Relaxed structures from a DFT study of these cases:
- N on C's site with added H near the interface of SiO2 on 4H-SiC(11-20)
- N on C's site near the interface of SiO2 on 4H-SiC(11-20)

They can include metastable forms and reference structures, such as a clean host or a free molecule. Learned potentials proposed many of the starting structures, and made any amorphous part.

A periodic cell (C79H4NO57Si106, charge -1), relaxed in r2SCAN:
247
Lattice="10.6618 0 0 0 10.0772 0 0.455 0.5969 26.1351" pbc="T T T"
C 8.114 2.12 0.515
Si 2.822 0.162 0.61
C 2.84 2.083 0.575
C 4.57 7.085 0.638
C 6.433 9.53 0.629
Si 8.136 0.221 0.715
Si 4.587 5.194 0.701
C 10.069 7.228 0.731
Si 6.363 7.633 0.657
C 1.102 9.518 0.743
Si 1.037 2.641 0.767
Si 6.344 2.736 0.762
C 0.953 4.538 0.769
C 6.355 4.608 0.803
Si 9.94 5.359 0.773
Si 1.193 7.675 0.877
Si 9.042 2.738 2.131
Si 0.15 0.18 2.217
Si 5.471 0.158 2.167
C 5.483 2.047 2.25
Si 3.718 2.677 2.176
C 3.708 4.561 2.224
C 7.294 7.117 2.211
Si 3.743 7.721 2.237
Si 9.071 7.78 2.227
C 3.697 9.625 2.181
C 9.039 9.667 2.222
C 0.142 2.064 2.259
C 9.05 4.629 2.256
Si 1.935 5.171 2.279
Si 7.272 5.234 2.297
C 2.007 7.042 2.358
Si 2.829 0.177 3.739
C 2.822 2.07 3.73
C 8.161 2.098 3.712
C 6.386 9.626 3.719
Si 8.157 0.205 3.756
Si 1.04 2.69 3.791
Si 6.379 2.693 3.776
C 1.046 4.572 3.808
C 6.378 4.583 3.801
Si 4.606 5.21 3.771
Si 9.939 5.223 3.797
C 4.641 7.109 3.758
C 9.946 7.125 3.771
Si 1.067 7.729 3.817
Si 6.409 7.742 3.758
C 1.057 9.619 3.753
Si 0.169 0.179 5.306
Si 5.499 0.178 5.282
C 0.162 2.07 5.32
C 5.497 2.072 5.306
Si 3.718 2.695 5.287
Si 9.051 2.704 5.288
C 3.722 4.585 5.304
C 9.053 4.591 5.32
Si 1.947 5.214 5.333
Si 7.277 5.219 5.328
C 1.957 7.11 5.338
C 7.289 7.115 5.295
Si 3.735 7.736 5.3
Si 9.06 7.745 5.31
C 3.723 9.625 5.274
C 9.049 9.636 5.289
Si 2.839 0.181 6.826
Si 8.17 0.184 6.837
C 2.834 2.076 6.823
C 8.166 2.079 6.829
Si 4.618 5.219 6.847
C 4.626 7.114 6.826
C 9.956 7.118 6.84
Si 6.401 7.74 6.837
C 1.062 9.628 6.84
C 6.393 9.629 6.817
Si 1.057 2.698 6.863
Si 6.388 2.7 6.851
C 1.062 4.588 6.863
C 6.393 4.589 6.854
Si 9.95 5.222 6.856
Si 1.071 7.74 6.871
C 3.731 9.63 8.349
C 0.172 2.078 8.402
C 5.503 2.078 8.382
Si 3.725 2.699 8.373
Si 9.058 2.703 8.384
C 3.734 4.589 8.379
C 9.065 4.591 8.382
Si 1.96 5.221 8.404
Si 7.289 5.223 8.391
C 1.965 7.117 8.399
C 7.298 7.117 8.364
Si 3.741 7.743 8.371
Si 9.075 7.743 8.384
C 9.063 9.631 8.367
Si 0.179 10.26 8.394
Si 5.506 10.26 8.369
C 2.84 2.074 9.897
C 8.167 2.079 9.915
Si 6.39 2.703 9.935
C 1.078 4.592 9.939
C 6.405 4.592 9.922
Si 4.63 5.23 9.922
Si 9.966 5.222 9.921
C 4.635 7.12 9.885
C 9.98 7.117 9.91
Si 6.411 7.747 9.904
C 1.071 9.635 9.926
C 6.399 9.636 9.896
Si 2.852 10.249 9.909
Si 8.175 10.26 9.913
Si 1.065 2.701 9.957
Si 1.096 7.745 9.955
Si 3.719 2.708 11.439
C 9.079 4.59 11.445
C 7.324 7.128 11.425
Si 9.097 7.751 11.446
C 3.735 9.609 11.417
C 9.074 9.637 11.434
Si 5.494 10.263 11.447
C 5.495 2.087 11.472
C 10.824 2.091 11.511
Si 9.054 2.701 11.461
C 3.749 4.599 11.457
Si 1.98 5.226 11.486
Si 7.304 5.235 11.456
C 2.003 7.118 11.499
Si 3.782 7.725 11.46
Si 10.848 10.265 11.486
N 4.765 7.012 12.752
C 2.787 2.055 12.894
Si 6.376 7.747 12.933
C 8.132 2.058 12.986
Si 6.379 2.726 13.029
C 1.126 4.632 13.045
C 6.42 4.615 13.004
Si 9.998 5.239 12.962
Si 4.649 5.254 12.992
C 10.001 7.12 12.971
C 1.066 9.629 13.013
C 6.383 9.632 12.953
Si 2.857 10.233 13.005
Si 8.144 10.226 12.969
Si 1.078 2.731 13.071
Si 1.131 7.762 13.066
Si 3.624 2.611 14.419
Si 9.026 2.72 14.443
C 3.808 9.695 14.383
C 5.416 2.087 14.536
C 9.075 4.605 14.47
Si 7.324 5.312 14.493
C 7.295 7.167 14.457
Si 9.051 7.706 14.467
C 9.061 9.557 14.45
Si 10.788 10.192 14.543
Si 5.465 10.253 14.525
C 10.776 2.022 14.605
C 3.784 4.555 14.555
Si 2.051 5.356 14.595
C 2.003 7.224 14.652
Si 3.551 8.196 15.237
H 8.549 9.923 15.348
H 2.903 2.215 15.641
O 4.857 7.302 15.719
O 1 4.995 15.802
O 9.746 6.917 15.79
O 6.276 9.504 15.778
O 5.516 2.73 15.865
O 6.471 5.036 15.864
Si 10.063 5.295 15.898
Si 6.371 7.865 15.924
O 0.605 9.455 15.931
O 8.492 2.337 15.969
O 0.38 2.409 16.021
Si 5.014 4.319 15.968
Si 1.39 8.064 16.268
O 2.883 8.529 16.714
Si 9.723 2.799 16.948
O 9.637 4.423 17.215
O 4.33 4.617 17.399
O 7.035 7.512 17.38
O 0.91 7.259 17.613
O 9.723 2.077 18.367
Si 7.036 8.11 18.891
Si 4.408 4.304 18.97
O 5.573 8.799 19.025
Si 1.352 7.686 19.11
O 8.363 9.045 19.051
O 3.935 2.804 19.281
O 2.934 7.973 19.302
O 5.947 4.446 19.433
O 0.407 8.963 19.447
O 3.616 10.392 19.548
O 3.477 5.314 19.805
Si 4.151 8.91 19.78
Si 9.257 2.18 19.905
O 7.704 2.577 20.004
O 7.184 7.096 20.144
Si 9.617 9.296 20.063
Si 3.24 1.701 20.207
O 1.111 6.458 20.152
O 1.646 1.951 20.263
O 9.518 0.742 20.557
Si 6.791 3.746 20.618
O 10.125 3.222 20.782
Si 2.324 5.665 20.884
Si 0.941 2.916 21.348
O 7.689 4.872 21.329
O 9.551 8.438 21.417
O 4.423 8.601 21.353
O 1.728 4.311 21.511
Si 7.135 6.36 21.58
O 5.793 3.198 21.739
O 3.696 1.727 21.761
O 5.606 6.364 22.122
O 2.982 6.517 22.099
Si 4.346 7.348 22.369
Si 4.959 2.176 22.641
O 0.978 2.215 22.823
O 8.043 6.971 22.778
Si 8.904 8.334 22.873
O 5.852 0.898 23.004
O 7.911 9.546 23.214
Si 7.141 0.673 23.947
O 8.045 2.025 23.923
O 4.411 7.906 23.884
O 4.507 2.892 24.007
O 10.04 3.749 24.046
O 10.1 8.269 23.972
Si 0.852 3.096 24.173
O 2.211 3.997 24.342
O 7.602 4.563 24.43
Si 8.638 3.294 24.739
Si 3.639 3.662 25.11
Si 3.976 8.355 25.362
Si 10.311 8.982 25.402
O 6.458 10.509 25.419
O 4.329 5.091 25.515
Si 7.789 5.8 25.494
O 7.475 7.426 25.464
O 0.985 9.951 25.512
O 3.879 9.993 25.464
O 9.167 10.126 25.528
O 0.758 2.442 25.655
H 6.023 2.907 25.73
O 9.399 5.655 25.667
O 2.491 7.742 25.693
H 1.935 5.529 26.032

A periodic cell (C79H4NO57Si106, net moment 1 μB), relaxed in r2SCAN:
247
Lattice="10.6618 0 0 0 10.0772 0 0.455 0.5969 26.1351" pbc="T T T"
C 8.113 2.122 0.516
Si 2.82 0.165 0.612
C 2.839 2.086 0.578
C 4.568 7.087 0.642
C 6.432 9.531 0.627
Si 8.134 0.222 0.713
Si 4.586 5.196 0.702
C 10.067 7.229 0.733
Si 6.361 7.634 0.657
C 1.101 9.521 0.746
Si 1.035 2.643 0.767
Si 6.343 2.737 0.762
C 0.952 4.54 0.77
C 6.353 4.609 0.805
Si 9.939 5.361 0.772
Si 1.192 7.677 0.878
Si 9.04 2.74 2.128
Si 0.147 0.182 2.217
Si 5.469 0.16 2.165
Si 3.717 2.679 2.176
C 3.706 4.563 2.228
C 7.292 7.119 2.213
Si 3.74 7.723 2.238
Si 9.068 7.781 2.226
C 3.695 9.627 2.185
C 9.036 9.669 2.224
C 5.481 2.049 2.252
C 0.139 2.066 2.261
C 9.048 4.631 2.258
Si 1.933 5.173 2.278
Si 7.269 5.235 2.297
C 2.004 7.043 2.362
Si 2.826 0.178 3.739
C 2.818 2.071 3.733
C 8.158 2.099 3.714
C 6.383 9.627 3.722
Si 8.153 0.206 3.753
Si 1.037 2.691 3.79
Si 6.376 2.694 3.775
C 1.042 4.573 3.811
C 6.374 4.584 3.804
Si 4.603 5.21 3.77
Si 9.935 5.224 3.795
C 4.637 7.11 3.763
C 9.941 7.125 3.775
Si 1.062 7.73 3.816
Si 6.405 7.743 3.757
C 1.053 9.62 3.756
Si 0.164 0.179 5.303
Si 5.494 0.179 5.279
C 0.158 2.071 5.323
C 5.493 2.072 5.309
Si 3.714 2.696 5.284
Si 9.046 2.705 5.285
C 3.717 4.586 5.308
C 9.048 4.592 5.323
Si 1.943 5.215 5.331
Si 7.272 5.22 5.325
C 1.952 7.111 5.342
C 7.284 7.116 5.3
Si 3.73 7.736 5.3
Si 9.055 7.745 5.308
C 3.719 9.625 5.281
C 9.045 9.637 5.292
Si 2.833 0.181 6.825
Si 8.164 0.185 6.833
C 2.829 2.075 6.827
C 8.16 2.079 6.832
Si 6.383 2.7 6.847
Si 4.612 5.219 6.845
C 4.619 7.113 6.834
C 9.95 7.118 6.845
Si 6.395 7.74 6.835
C 1.056 9.628 6.844
C 6.387 9.628 6.822
Si 1.052 2.699 6.859
C 1.057 4.588 6.867
C 6.387 4.589 6.858
Si 9.944 5.222 6.853
Si 1.064 7.74 6.867
C 0.165 2.078 8.405
C 5.496 2.077 8.386
Si 3.719 2.699 8.369
Si 9.051 2.703 8.379
C 3.727 4.588 8.384
C 9.059 4.591 8.386
Si 1.952 5.22 8.4
Si 7.283 5.222 8.388
C 1.958 7.117 8.403
C 7.291 7.117 8.371
Si 3.733 7.74 8.37
Si 9.068 7.742 8.381
C 3.724 9.628 8.358
C 9.055 9.631 8.372
Si 0.17 10.26 8.388
Si 5.5 10.26 8.365
C 2.832 2.074 9.903
C 8.159 2.079 9.919
Si 6.384 2.703 9.929
C 1.07 4.591 9.943
C 6.397 4.591 9.927
Si 4.623 5.225 9.918
Si 9.956 5.221 9.918
C 4.629 7.117 9.895
C 9.97 7.116 9.916
Si 1.085 7.743 9.949
Si 6.405 7.744 9.902
C 1.061 9.634 9.931
C 6.39 9.634 9.902
Si 2.839 10.251 9.9
Si 8.167 10.261 9.908
Si 1.055 2.702 9.951
Si 3.713 2.711 11.432
C 9.07 4.59 11.45
C 7.312 7.124 11.434
Si 9.089 7.747 11.447
C 3.732 9.602 11.425
C 9.06 9.634 11.439
Si 5.491 10.268 11.439
C 5.486 2.086 11.477
C 10.814 2.09 11.514
Si 9.043 2.702 11.458
C 3.741 4.602 11.466
Si 1.969 5.224 11.483
Si 7.295 5.23 11.454
C 1.994 7.117 11.5
Si 3.772 7.713 11.455
Si 10.832 10.267 11.477
N 4.738 7.03 12.793
C 2.778 2.058 12.902
Si 6.376 7.735 12.938
Si 2.815 10.258 12.946
C 8.12 2.058 12.991
Si 6.371 2.726 13.027
C 1.116 4.63 13.047
C 6.406 4.614 13.013
Si 4.636 5.248 13
Si 9.986 5.238 12.964
C 9.995 7.12 12.979
C 1.054 9.63 13.017
C 6.372 9.625 12.954
Si 8.143 10.231 12.968
Si 1.057 2.735 13.068
Si 1.121 7.755 13.056
C 3.871 9.616 14.28
Si 3.618 2.625 14.419
Si 9.013 2.727 14.447
C 9.066 4.61 14.474
Si 7.318 5.307 14.499
C 7.291 7.164 14.466
Si 9.049 7.704 14.477
C 9.044 9.557 14.454
Si 10.761 10.208 14.535
Si 5.536 10.264 14.532
C 10.763 2.031 14.603
C 5.406 2.08 14.552
C 3.771 4.546 14.571
Si 2.029 5.336 14.597
C 2.007 7.21 14.643
Si 3.572 8.091 15.186
H 8.545 9.928 15.358
H 2.918 2.13 15.623
O 4.868 7.257 15.728
O 0.987 4.999 15.809
O 9.745 6.922 15.8
O 6.253 9.486 15.801
O 5.504 2.724 15.871
O 6.468 5.027 15.869
Si 10.049 5.298 15.909
Si 6.383 7.84 15.948
O 0.601 9.482 15.916
O 8.482 2.335 15.969
O 0.369 2.413 16.017
Si 5.011 4.317 15.99
Si 1.419 8.117 16.245
O 2.925 8.669 16.584
Si 9.712 2.796 16.957
O 9.623 4.422 17.218
O 4.327 4.62 17.411
O 7.043 7.497 17.393
O 1.002 7.298 17.583
O 9.715 2.067 18.366
Si 7.064 8.106 18.91
Si 4.426 4.308 18.99
O 5.616 8.825 19.028
O 8.406 9.02 19.041
Si 1.405 7.708 19.103
O 2.989 8.005 19.232
O 3.918 2.822 19.291
O 5.975 4.423 19.416
O 0.44 8.964 19.436
O 3.658 10.41 19.552
O 3.528 5.345 19.823
Si 4.19 8.927 19.781
Si 9.264 2.169 19.915
O 7.711 2.557 20.023
O 1.163 6.473 20.127
Si 9.649 9.284 20.067
Si 3.247 1.705 20.221
O 7.193 7.089 20.154
O 1.649 1.932 20.267
O 9.54 0.73 20.555
Si 6.802 3.735 20.625
O 10.136 3.221 20.772
Si 2.352 5.668 20.888
Si 0.949 2.913 21.346
O 7.696 4.865 21.333
O 4.433 8.591 21.348
O 9.579 8.424 21.416
O 1.745 4.307 21.482
Si 7.145 6.353 21.595
O 5.782 3.203 21.733
O 3.695 1.73 21.774
O 5.616 6.361 22.133
O 2.989 6.52 22.111
Si 4.357 7.347 22.379
Si 4.964 2.178 22.649
O 0.98 2.223 22.822
O 8.058 6.97 22.78
Si 8.919 8.333 22.872
O 5.863 0.901 22.998
O 7.924 9.548 23.201
Si 7.152 0.671 23.943
O 8.051 2.025 23.923
O 4.418 7.915 23.888
O 4.515 2.895 24.014
O 10.041 3.754 24.046
O 10.11 8.271 23.973
Si 0.852 3.1 24.175
O 2.214 3.998 24.341
O 7.6 4.564 24.431
Si 8.639 3.296 24.738
Si 3.64 3.665 25.112
Si 3.977 8.36 25.366
Si 10.312 8.984 25.404
O 6.463 10.504 25.413
O 4.327 5.094 25.517
Si 7.787 5.801 25.495
O 7.472 7.427 25.464
O 0.985 9.954 25.517
O 3.88 9.998 25.469
O 9.166 10.126 25.528
O 0.757 2.445 25.656
H 6.021 2.904 25.733
O 9.397 5.656 25.669
O 2.492 7.745 25.695
H 1.933 5.531 26.034

A periodic cell (C79H4NO57Si106, charge -1), relaxed in r2SCAN:
247
Lattice="10.6618 0 0 0 10.0772 0 0.455 0.5969 26.1351" pbc="T T T"
C 8.1 2.118 0.518
Si 2.802 0.16 0.618
C 2.82 2.083 0.582
C 6.416 9.523 0.613
Si 8.116 0.214 0.712
Si 4.568 5.193 0.72
C 4.548 7.082 0.655
C 10.046 7.226 0.736
Si 6.341 7.627 0.663
Si 1.016 2.639 0.771
Si 6.326 2.728 0.77
C 0.929 4.535 0.774
C 6.334 4.6 0.813
Si 9.917 5.356 0.785
C 1.083 9.519 0.751
Si 1.172 7.674 0.885
Si 9.017 2.734 2.14
Si 0.123 0.175 2.224
Si 5.444 0.154 2.163
Si 3.694 2.674 2.188
C 3.682 4.557 2.236
C 7.266 7.112 2.218
Si 9.043 7.775 2.235
C 3.671 9.622 2.185
C 9.011 9.662 2.222
C 5.458 2.042 2.255
C 0.116 2.06 2.258
C 9.023 4.625 2.265
Si 1.908 5.167 2.289
Si 7.245 5.228 2.311
Si 3.715 7.718 2.252
C 1.978 7.037 2.363
Si 2.798 0.17 3.745
C 2.791 2.064 3.735
C 8.129 2.092 3.716
C 6.354 9.621 3.72
Si 8.124 0.198 3.759
Si 1.009 2.684 3.796
Si 6.347 2.687 3.787
C 1.014 4.566 3.814
C 6.345 4.577 3.811
Si 4.574 5.207 3.787
Si 9.907 5.218 3.809
C 4.606 7.105 3.77
C 9.91 7.12 3.779
Si 1.033 7.724 3.822
Si 6.373 7.737 3.769
C 1.024 9.614 3.756
Si 0.131 0.169 5.31
Si 5.458 0.17 5.291
C 0.124 2.06 5.319
C 5.461 2.065 5.315
Si 3.682 2.692 5.298
Si 9.014 2.697 5.295
C 3.686 4.581 5.318
C 9.015 4.584 5.329
Si 1.911 5.209 5.342
Si 7.237 5.215 5.341
C 1.917 7.104 5.337
C 7.244 7.11 5.309
Si 3.697 7.729 5.32
Si 9.015 7.738 5.32
C 3.683 9.618 5.277
C 9.011 9.629 5.293
Si 2.804 0.182 6.828
Si 8.124 0.171 6.841
C 2.791 2.074 6.828
C 8.125 2.07 6.836
C 9.905 7.11 6.847
C 1.019 9.621 6.847
C 6.354 9.619 6.827
Si 1.016 2.69 6.86
Si 6.348 2.694 6.862
C 1.019 4.57 6.865
C 6.351 4.583 6.868
Si 4.573 5.228 6.867
Si 9.91 5.214 6.865
C 4.567 7.116 6.851
Si 1.021 7.726 6.863
Si 6.339 7.731 6.854
C 3.703 9.652 8.334
C 5.466 2.07 8.399
C 10.79 2.074 8.399
Si 3.677 2.684 8.389
Si 9.018 2.693 8.388
C 3.693 4.574 8.399
C 9.024 4.58 8.396
Si 1.913 5.205 8.403
Si 7.248 5.214 8.403
C 1.891 7.079 8.365
C 7.247 7.107 8.384
Si 9.023 7.73 8.394
Si 3.643 7.771 8.442
C 9.007 9.619 8.375
Si 5.46 10.254 8.371
Si 10.779 10.26 8.394
C 2.79 2.051 9.908
C 8.131 2.059 9.93
Si 6.355 2.682 9.943
C 6.371 4.564 9.941
Si 4.596 5.204 9.939
Si 9.927 5.222 9.928
C 4.64 7.065 9.891
C 9.921 7.112 9.921
Si 6.367 7.725 9.926
Si 1.09 7.768 9.919
C 6.345 9.617 9.925
C 0.97 9.652 9.93
Si 2.788 10.158 9.909
Si 8.129 10.24 9.923
Si 1.028 2.684 9.953
C 1.035 4.573 9.951
Si 3.409 7.944 10.945
Si 3.673 2.674 11.438
C 5.46 2.066 11.493
C 10.78 2.079 11.526
Si 9.013 2.684 11.469
C 3.717 4.583 11.493
C 9.043 4.574 11.465
Si 1.938 5.205 11.49
Si 7.267 5.198 11.468
C 1.879 7.068 11.488
C 7.267 7.092 11.467
Si 9.056 7.728 11.464
C 9.006 9.613 11.468
C 3.7 9.679 11.501
Si 5.452 10.249 11.475
Si 10.779 10.259 11.473
C 2.743 2.035 12.935
C 8.089 2.029 13.007
Si 6.34 2.68 13.044
C 6.397 4.564 13.034
Si 4.631 5.168 13.032
Si 9.962 5.223 12.978
C 9.961 7.106 13.021
Si 1.085 7.733 13.015
Si 6.388 7.701 12.985
C 1.013 9.612 13.015
C 6.309 9.59 13.006
Si 2.783 10.233 13.007
Si 8.092 10.2 13
Si 1.024 2.715 13.075
C 1.088 4.604 13.065
N 4.775 6.94 13.092
Si 3.579 2.591 14.447
Si 3.9 7.644 14.402
Si 8.982 2.714 14.45
C 9.053 4.596 14.494
Si 7.306 5.291 14.515
C 2.116 7.18 14.523
C 7.286 7.15 14.531
Si 9.04 7.693 14.544
C 3.751 9.491 14.478
C 9.006 9.547 14.488
Si 10.717 10.2 14.517
C 5.364 2.027 14.575
C 10.726 2.019 14.603
C 3.745 4.496 14.602
Si 2.005 5.307 14.6
Si 5.465 10.207 14.587
H 8.517 9.928 15.392
H 2.886 2.094 15.652
O 0.982 5.042 15.842
O 4.772 7.263 15.778
O 3.102 9.431 15.817
O 5.483 2.682 15.893
O 6.451 4.995 15.88
Si 10.036 5.299 15.924
O 9.728 6.911 15.872
O 0.597 9.441 15.865
O 6.217 9.461 15.856
O 8.451 2.332 15.978
O 0.342 2.411 16.017
Si 5.002 4.274 15.998
Si 6.311 7.813 15.99
Si 1.818 8.378 15.953
Si 9.685 2.795 16.952
O 9.618 4.414 17.236
O 1.677 7.583 17.348
O 4.371 4.606 17.44
O 6.957 7.475 17.451
O 9.664 2.054 18.357
Si 1.746 7.774 18.942
Si 7.178 8.116 18.929
Si 4.57 4.266 18.994
O 8.621 8.87 18.989
O 3.324 8.019 19.223
O 5.873 9.055 19.161
O 4.009 2.801 19.295
O 6.138 4.298 19.367
O 0.647 8.9 19.358
O 3.714 10.418 19.624
O 1.416 6.454 19.833
Si 9.322 2.099 19.928
O 3.773 5.308 19.913
Si 4.418 9.012 19.859
Si 9.854 9.197 20.01
Si 3.308 1.732 20.249
O 7.771 2.426 20.197
O 7.207 7.075 20.16
O 1.716 1.981 20.252
O 9.715 0.651 20.481
O 10.177 3.202 20.739
Si 6.883 3.681 20.667
Si 2.482 5.692 20.798
Si 1 2.969 21.313
O 7.749 4.854 21.343
O 1.764 4.388 21.405
O 9.74 8.385 21.393
O 4.606 8.639 21.419
Si 7.184 6.34 21.601
O 3.723 1.77 21.807
O 5.801 3.248 21.763
O 3.025 6.606 22.026
O 5.664 6.347 22.172
Si 4.418 7.361 22.393
Si 5.001 2.201 22.677
O 8.118 6.995 22.744
O 1.017 2.292 22.793
Si 8.996 8.348 22.822
O 5.91 0.92 22.982
O 8.001 9.579 23.119
Si 7.202 0.66 23.923
O 8.08 2.029 23.923
O 4.416 7.89 23.912
O 4.531 2.893 24.043
O 10.042 3.771 24.043
O 10.139 8.278 23.969
Si 0.859 3.132 24.167
O 2.226 4.021 24.335
O 7.594 4.563 24.432
Si 8.645 3.304 24.75
Si 3.637 3.667 25.129
Si 3.963 8.353 25.383
Si 10.301 8.981 25.41
O 6.477 10.467 25.374
O 4.319 5.097 25.527
Si 7.766 5.795 25.508
O 7.448 7.419 25.462
O 0.964 9.959 25.522
O 3.869 9.993 25.473
O 9.144 10.116 25.518
O 0.758 2.453 25.635
H 6.014 2.886 25.738
O 9.377 5.651 25.678
O 2.471 7.747 25.696
H 1.911 5.53 26.04

A periodic cell (C79H4NO57Si106, net moment 1 μB), relaxed in r2SCAN:
247
Lattice="10.6618 0 0 0 10.0772 0 0.455 0.5969 26.1351" pbc="T T T"
C 8.107 2.114 0.521
Si 2.809 0.157 0.622
C 2.828 2.079 0.586
C 6.423 9.52 0.613
Si 8.124 0.211 0.711
Si 4.576 5.189 0.721
C 4.556 7.078 0.66
C 10.054 7.222 0.739
Si 6.348 7.625 0.662
Si 1.024 2.635 0.771
Si 6.334 2.725 0.769
C 0.938 4.531 0.779
C 6.341 4.597 0.815
Si 9.926 5.353 0.784
C 1.09 9.515 0.754
Si 1.179 7.67 0.889
Si 9.026 2.73 2.137
Si 5.453 0.15 2.161
Si 0.131 0.172 2.225
Si 3.702 2.669 2.187
C 3.689 4.553 2.241
C 7.274 7.109 2.221
Si 9.051 7.772 2.234
C 3.679 9.618 2.195
C 9.019 9.659 2.227
C 5.467 2.039 2.258
C 0.125 2.056 2.263
C 9.032 4.622 2.268
Si 1.916 5.164 2.29
Si 7.254 5.225 2.308
Si 3.723 7.715 2.254
C 1.986 7.034 2.373
Si 2.806 0.166 3.749
C 2.799 2.06 3.742
C 8.139 2.089 3.721
C 6.362 9.617 3.724
Si 8.133 0.196 3.759
Si 1.017 2.681 3.797
Si 6.357 2.683 3.783
C 1.022 4.562 3.82
C 6.355 4.573 3.813
Si 4.583 5.201 3.784
Si 9.915 5.215 3.807
C 4.616 7.1 3.779
C 9.919 7.116 3.785
Si 1.041 7.722 3.826
Si 6.383 7.734 3.766
C 1.033 9.611 3.764
Si 0.14 0.168 5.31
Si 5.47 0.167 5.29
C 0.134 2.059 5.329
C 5.469 2.061 5.316
Si 3.691 2.684 5.295
Si 9.022 2.693 5.294
C 3.694 4.575 5.321
C 9.024 4.581 5.333
Si 1.919 5.205 5.341
Si 7.248 5.21 5.336
C 7.256 7.106 5.312
Si 3.704 7.726 5.315
Si 9.028 7.737 5.321
C 3.694 9.614 5.294
C 9.02 9.627 5.3
C 1.927 7.1 5.353
Si 2.809 0.169 6.839
Si 8.134 0.168 6.842
C 2.801 2.064 6.839
C 8.132 2.066 6.84
Si 6.366 7.732 6.846
C 6.358 9.617 6.834
Si 1.024 2.686 6.865
Si 6.355 2.686 6.855
C 1.03 4.574 6.875
C 6.359 4.577 6.869
Si 4.585 5.209 6.858
Si 9.917 5.212 6.863
C 4.589 7.103 6.857
C 9.919 7.107 6.859
Si 1.034 7.73 6.872
C 1.028 9.618 6.855
C 5.464 2.064 8.397
C 10.795 2.067 8.411
Si 3.687 2.682 8.38
Si 9.019 2.69 8.386
C 3.695 4.575 8.399
C 9.029 4.579 8.396
Si 1.919 5.208 8.407
Si 7.254 5.211 8.396
C 1.92 7.102 8.407
C 7.254 7.105 8.388
Si 3.692 7.734 8.394
Si 9.029 7.734 8.39
C 3.694 9.617 8.382
C 9.02 9.62 8.386
Si 5.466 10.248 8.374
Si 10.794 10.251 8.398
C 2.794 2.055 9.917
C 8.125 2.066 9.929
Si 6.351 2.684 9.935
C 6.368 4.572 9.935
Si 4.597 5.202 9.926
Si 9.919 5.212 9.927
C 4.605 7.093 9.926
C 9.924 7.107 9.936
Si 1.044 7.737 9.937
Si 6.372 7.736 9.912
C 1.018 9.623 9.94
C 6.349 9.622 9.926
Si 2.798 10.223 9.923
Si 8.135 10.248 9.921
Si 1.018 2.686 9.956
C 1.035 4.576 9.952
Si 3.675 2.68 11.444
C 7.26 7.098 11.448
Si 3.683 7.735 11.392
C 5.449 2.071 11.488
C 10.774 2.081 11.522
Si 9.003 2.688 11.467
C 3.705 4.584 11.476
C 9.036 4.579 11.464
Si 1.927 5.208 11.485
Si 7.261 5.205 11.457
C 1.938 7.099 11.481
Si 9.043 7.745 11.473
C 3.688 9.597 11.481
C 9.009 9.624 11.463
Si 5.445 10.257 11.471
Si 10.781 10.261 11.471
C 2.739 2.039 12.926
N 4.649 7.04 12.919
C 8.077 2.045 13.004
Si 6.326 2.688 13.043
C 6.373 4.592 13.024
Si 4.599 5.146 13.013
Si 9.951 5.23 12.976
C 9.955 7.113 13.012
Si 1.069 7.748 13.012
Si 6.435 7.758 12.956
C 1.004 9.622 13.014
C 6.306 9.616 13
Si 2.774 10.24 13.001
Si 8.092 10.21 12.999
Si 1.017 2.721 13.07
C 1.083 4.617 13.058
Si 3.572 2.602 14.443
Si 3.854 7.681 14.4
Si 8.972 2.725 14.451
C 9.039 4.608 14.486
Si 7.294 5.294 14.508
C 2.091 7.193 14.518
C 7.258 7.152 14.505
Si 9.023 7.707 14.53
C 3.736 9.514 14.476
C 8.996 9.561 14.492
Si 10.707 10.216 14.518
C 5.352 2.037 14.569
C 10.719 2.034 14.597
C 3.737 4.519 14.595
Si 1.988 5.319 14.599
Si 5.452 10.225 14.58
H 8.514 9.943 15.399
H 2.863 2.126 15.647
O 4.784 7.22 15.678
O 0.962 5.061 15.832
O 3.11 9.402 15.829
O 6.188 9.453 15.845
O 5.463 2.689 15.893
O 6.447 4.995 15.872
Si 10.014 5.312 15.924
O 9.694 6.922 15.86
O 0.598 9.465 15.864
O 8.445 2.34 15.974
O 0.335 2.43 16.006
Si 4.996 4.282 16.007
Si 6.305 7.813 15.974
Si 1.795 8.382 15.967
Si 9.678 2.803 16.955
O 9.601 4.424 17.229
O 1.651 7.571 17.346
O 4.356 4.623 17.436
O 6.931 7.463 17.431
O 9.672 2.059 18.352
Si 1.724 7.777 18.948
Si 7.162 8.102 18.921
Si 4.551 4.282 18.999
O 8.603 8.856 18.969
O 5.855 9.035 19.142
O 3.298 8.044 19.203
O 3.965 2.829 19.296
O 0.621 8.902 19.339
O 6.12 4.3 19.357
O 3.738 10.439 19.613
O 1.402 6.462 19.843
Si 9.312 2.1 19.925
O 3.764 5.343 19.902
Si 4.406 9.017 19.853
Si 9.829 9.192 20.001
O 7.197 7.063 20.15
O 7.761 2.435 20.168
Si 3.297 1.736 20.252
O 1.701 1.956 20.259
O 9.684 0.644 20.469
O 10.17 3.193 20.743
Si 6.872 3.682 20.655
Si 2.472 5.695 20.803
Si 0.995 2.958 21.315
O 7.739 4.851 21.336
O 1.768 4.374 21.389
O 9.726 8.381 21.385
O 4.588 8.634 21.41
Si 7.176 6.336 21.598
O 5.793 3.241 21.75
O 3.715 1.77 21.809
O 3.014 6.602 22.035
O 5.656 6.347 22.167
Si 4.409 7.359 22.392
Si 4.999 2.198 22.674
O 8.112 6.991 22.74
O 1.017 2.288 22.797
Si 8.993 8.343 22.82
O 5.909 0.918 22.98
O 7.998 9.573 23.124
Si 7.201 0.657 23.921
O 8.084 2.023 23.924
O 4.417 7.89 23.911
O 4.538 2.892 24.043
O 10.047 3.769 24.048
O 10.139 8.274 23.966
Si 0.863 3.127 24.17
O 2.23 4.016 24.34
O 7.597 4.559 24.435
Si 8.649 3.3 24.747
Si 3.643 3.663 25.128
Si 3.969 8.349 25.384
Si 10.308 8.976 25.406
O 6.482 10.465 25.376
O 4.323 5.093 25.532
Si 7.773 5.792 25.506
O 7.454 7.416 25.465
O 0.975 9.952 25.525
O 3.878 9.988 25.481
O 9.154 10.112 25.522
O 0.763 2.449 25.641
H 6.019 2.882 25.74
O 9.383 5.648 25.681
O 2.48 7.74 25.705
H 1.922 5.526 26.045
